Relaxed structures: LiMgFeO3

In LiMgFeO3, every Mg atom was replaced by Ca, Co or Zn. Each began in the structure of LiMgFeO3, and the atoms and the lattice relaxed within its symmetry.

LiMgFeO3 (started in Imm2), spin-polarized, relaxed in PBEsol (VASP) (doubtful: it relaxed to a cell whose proportions differ from the given one's by over 8%):
{"group": "C2", "cell": {"a": 5.024, "b": 8.929, "c": 2.961, "beta": 126.08}, "sites": [["Fe", "2b", 0, 0.343, 0.5], ["Li", "2b", 0, 0.0008, 0.5], ["Mg", "2b", 0, 0.6683, 0.5], ["O", "2a", 0, 0.1886, 0], ["O", "2a", 0, 0.5028, 0], ["O", "2a", 0, 0.8325, 0]]}

LiCaFeO3 (C2), spin-polarized, relaxed in PBEsol (VASP) (doubtful: it relaxed to a cell whose proportions differ from the given one's by over 8%):
{"group": "C2", "cell": {"a": 5.196, "b": 10.149, "c": 3.138, "beta": 127.15}, "sites": [["Ca", "2a", 0, 0.6607, 0], ["Fe", "2a", 0, 0.3489, 0], ["Li", "2a", 0, 0.9558, 0], ["O", "2b", 0, 0.2319, 0.5], ["O", "2b", 0, 0.4952, 0.5], ["O", "2b", 0, 0.8436, 0.5]]}

LiCoFeO3 (C2), spin-polarized, relaxed in PBEsol (VASP) (doubtful: it relaxed to a cell whose proportions differ from the given one's by over 8%):
{"group": "C2", "cell": {"a": 4.984, "b": 8.523, "c": 5.03, "beta": 106.81}, "sites": [["Co", "2a", 0, 0.65, 0], ["Co", "2b", 0, 0.1701, 0.5], ["Fe", "2a", 0, 0.3556, 0], ["Fe", "2b", 0, 0.8377, 0.5], ["Li", "2a", 0, 0.0164, 0], ["Li", "2b", 0, 0.5073, 0.5], ["O", "4c", 0.2291, 0.0109, 0.7332], ["O", "4c", 0.2379, 0.3238, 0.7421], ["O", "4c", 0.2416, 0.1827, 0.2557]]}

LiZnFeO3 (C2), spin-polarized, relaxed in r2SCAN (VASP):
{"group": "C2", "cell": {"a": 5.054, "b": 9.028, "c": 2.985, "beta": 126.15}, "sites": [["Fe", "2b", 0, 0.3437, 0.5], ["Li", "2b", 0, 0.002, 0.5], ["O", "2a", 0, 0.1887, 0], ["O", "2a", 0, 0.4974, 0], ["O", "2a", 0, 0.8371, 0], ["Zn", "2b", 0, 0.667, 0.5]]}

LiZnFeO3 (C2), spin-polarized, relaxed in PBEsol (VASP) (doubtful: it relaxed to a cell whose proportions differ from the given one's by over 8%):
{"group": "C2", "cell": {"a": 5.031, "b": 9.04, "c": 2.993, "beta": 126.4}, "sites": [["Fe", "2a", 0, 0.3446, 0], ["Li", "2a", 0, 0.0036, 0], ["O", "2b", 0, 0.1886, 0.5], ["O", "2b", 0, 0.4969, 0.5], ["O", "2b", 0, 0.8361, 0.5], ["Zn", "2a", 0, 0.6661, 0]]}
